Relaxed point defects in TiIr (P4/mmm)

Each is one defect in a periodic cell, named by the atoms that it adds and removes. Nearby atoms may have rearranged, and its site needn't be the most stable one. Unless it was free, the lattice is the bulk crystal's, which may come from another functional.

Cu in place of one Ti atom (CuIr24Ti23, net moment 2.2 μB), relaxed in r2SCAN:
48
Lattice="-2.9251 -8.7754 0 -5.8502 2.9251 6.95 -2.9251 5.8502 -6.95" pbc="T T T"
Ir -4.387 1.459 -5.39
Ir -4.398 -1.473 -5.287
Ir -4.368 4.404 -5.116
Ti -3.016 -0.086 -3.501
Ti -5.94 2.839 -3.48
Ti -3.004 2.824 -3.488
Ti -5.951 5.772 -3.485
Ti -5.759 -2.833 -3.42
Ti -5.751 0.109 -3.448
Ir -1.466 1.471 -1.879
Ir -4.385 4.389 -1.886
Ir -7.306 7.302 -1.88
Ir -4.375 -4.381 -1.753
Ir -7.307 -1.457 -1.753
Ir -4.364 -1.445 -1.564
Ir -7.314 1.462 -1.561
Ir -4.373 1.455 -1.595
Ir -7.329 4.394 -1.594
Ti -2.997 -6.056 -0.041
Ti -5.846 -5.841 0.004
Ti -5.935 -3.019 -0.036
Ti -8.769 -2.93 0
Ti -2.901 -2.919 0.001
Ti -8.983 -0.077 -0.041
Cu -11.696 0.003 0.003
Ti -5.844 0.003 0.002
Ti -2.707 0.083 0.044
Ti -8.79 2.924 0.003
Ti -5.754 3.024 0.04
Ti -8.694 6.062 0.044
Ir -4.361 -4.387 1.598
Ir -4.376 -1.456 1.564
Ir -7.317 -1.45 1.596
Ir -7.326 1.451 1.567
Ir -4.384 1.463 1.758
Ir -7.315 4.387 1.756
Ir -4.384 -7.296 1.886
Ir -7.304 -4.383 1.89
Ir -10.224 -1.465 1.883
Ti -5.931 2.838 3.424
Ti -5.74 -5.766 3.49
Ti -8.686 -2.819 3.491
Ti -5.751 -2.832 3.484
Ti -5.939 -0.103 3.452
Ti -8.674 0.09 3.504
Ir -7.322 -4.398 5.121
Ir -7.293 1.48 5.291
Ir -7.303 -1.453 5.394

Cu in place of one Ir atom (CuIr23Ti24, net moment 2.6 μB), relaxed in r2SCAN:
48
Lattice="-2.9251 -8.7754 0 -5.8502 2.9251 6.95 -2.9251 5.8502 -6.95" pbc="T T T"
Ti -2.951 5.839 -6.863
Cu -4.431 -1.361 -5.2
Ir -4.402 1.446 -4.998
Ir -4.409 4.375 -5.026
Ti -5.886 -2.877 -3.517
Ti -5.965 -0.049 -3.454
Ti -2.806 0.012 -3.508
Ti -5.871 2.944 -3.362
Ti -2.835 2.869 -3.441
Ti -5.842 6.052 -3.44
Ir -4.351 -4.381 -1.897
Ir -4.359 -1.46 -1.935
Ir -7.324 1.44 -1.659
Ir -4.364 1.437 -1.743
Ir -7.338 4.41 -1.748
Ir -4.365 4.413 -1.743
Ir -7.308 -1.463 -1.582
Ir -1.443 1.443 -1.607
Ir -7.331 7.307 -1.552
Ti -5.776 -5.811 -0.081
Ti -5.859 2.9 -0.084
Ti -2.894 -5.681 0.005
Ti -8.769 -2.918 -0.006
Ti -5.641 -2.902 -0.003
Ti -2.923 -2.926 0.01
Ti -2.917 -0.191 0.009
Ti -5.765 -0.1 0.011
Ti -8.857 3.001 0.001
Ti -8.993 5.845 0.012
Ti -8.772 0.035 0.09
Ir -7.289 -4.387 1.523
Ir -4.357 1.474 1.526
Ir -4.379 -7.299 1.606
Ir -7.314 4.402 1.569
Ir -10.245 -1.453 1.733
Ir -7.319 1.477 1.654
Ir -4.392 -4.387 1.829
Ir -7.28 -1.48 1.768
Ir -4.382 -1.464 1.953
Ti -8.761 -3.118 3.443
Ti -8.763 0 3.367
Ti -5.741 2.991 3.442
Ti -5.965 -5.897 3.498
Ti -5.923 -3.055 3.501
Ti -5.78 0.136 3.456
Ir -7.307 -1.446 5.018
Ir -7.288 1.469 5.143
Ir -7.331 -4.396 5.417

One Ti vacancy (Ir24Ti23, net moment 2.5 μB), relaxed in r2SCAN:
47
Lattice="-2.9251 -8.7754 0 -5.8502 2.9251 6.95 -2.9251 5.8502 -6.95" pbc="T T T"
Ir -4.402 1.475 -5.368
Ir -4.394 4.392 -5.052
Ir -4.421 -1.473 -5.01
Ti -3.015 0.039 -3.524
Ti -5.844 0.208 -3.408
Ti -5.976 2.869 -3.428
Ti -3.064 2.864 -3.431
Ti -5.956 5.731 -3.423
Ti -5.87 -2.892 -3.325
Ir -1.444 1.463 -1.973
Ir -7.32 7.315 -1.951
Ir -4.359 -4.429 -1.709
Ir -7.357 -1.434 -1.692
Ir -4.347 -1.437 -1.679
Ir -4.41 4.372 -1.615
Ir -7.366 1.448 -1.511
Ir -4.352 1.438 -1.528
Ir -7.373 4.409 -1.5
Ti -5.842 -2.938 -0.056
Ti -2.85 -2.922 -0.067
Ti -2.914 -6.294 -0.006
Ti -5.75 -5.95 0.005
Ti -9.261 0.008 0.011
Ti -5.85 0 0
Ti -2.44 -0.008 -0.011
Ti -5.95 5.95 -0.005
Ti -8.786 6.294 0.006
Ti -8.851 2.922 0.067
Ti -5.859 2.938 0.056
Ir -4.328 -4.409 1.5
Ir -7.348 -1.438 1.528
Ir -4.335 -1.448 1.511
Ir -7.29 -4.372 1.615
Ir -7.353 1.437 1.679
Ir -4.343 1.434 1.692
Ir -7.341 4.429 1.709
Ir -4.38 -7.315 1.951
Ir -10.256 -1.463 1.973
Ti -5.831 2.892 3.325
Ti -5.745 -5.731 3.423
Ti -8.636 -2.864 3.431
Ti -5.725 -2.869 3.428
Ti -5.856 -0.208 3.408
Ti -8.686 -0.039 3.524
Ir -7.28 1.473 5.01
Ir -7.306 -4.392 5.052
Ir -7.299 -1.475 5.368

One Ir vacancy (Ir23Ti24, net moment 4.1 μB), relaxed in r2SCAN:
47
Lattice="-2.9251 -8.7754 0 -5.8502 2.9251 6.95 -2.9251 5.8502 -6.95" pbc="T T T"
Ti -5.897 -2.73 -6.813
Ir -4.416 1.452 -5.177
Ir -4.426 4.429 -5.192
Ti -5.754 -2.883 -3.578
Ti -2.879 -0.195 -3.612
Ti -2.902 2.884 -3.569
Ti -5.798 -0.019 -3.519
Ti -5.951 3.004 -3.482
Ti -6.067 5.845 -3.431
Ir -1.454 1.452 -1.951
Ir -4.365 4.408 -1.981
Ir -4.368 -4.387 -1.909
Ir -4.361 1.468 -1.927
Ir -7.321 -1.479 -1.756
Ir -4.363 -1.48 -1.778
Ir -7.305 1.479 -1.719
Ir -7.335 4.367 -1.494
Ir -7.339 7.307 -1.548
Ti -5.779 -0.02 -0.146
Ti -5.78 -5.833 -0.035
Ti -5.849 -3.138 -0.049
Ti -8.674 -3.004 0.007
Ti -3.018 -2.994 0.023
Ti -8.828 0.019 0.044
Ti -2.88 0.185 -0.031
Ti -5.634 2.93 -0.044
Ti -3.102 -5.89 0.087
Ti -8.871 2.883 0.103
Ti -8.799 5.891 0.094
Ir -7.264 -1.465 1.534
Ir -7.25 1.45 1.473
Ir -4.398 -1.45 1.567
Ir -10.21 -1.452 1.702
Ir -4.388 1.463 1.738
Ir -7.275 4.347 1.717
Ir -7.302 -4.4 1.908
Ir -4.436 -4.385 1.941
Ir -4.45 -7.3 2.002
Ti -8.599 0.04 3.388
Ti -8.682 -2.857 3.452
Ti -5.851 -2.712 3.524
Ti -5.92 -0.017 3.51
Ti -5.895 2.741 3.506
Ti -5.921 -5.83 3.621
Ir -7.337 -4.371 5.253
Ir -7.333 -1.463 5.384
Ir -7.321 1.473 5.426
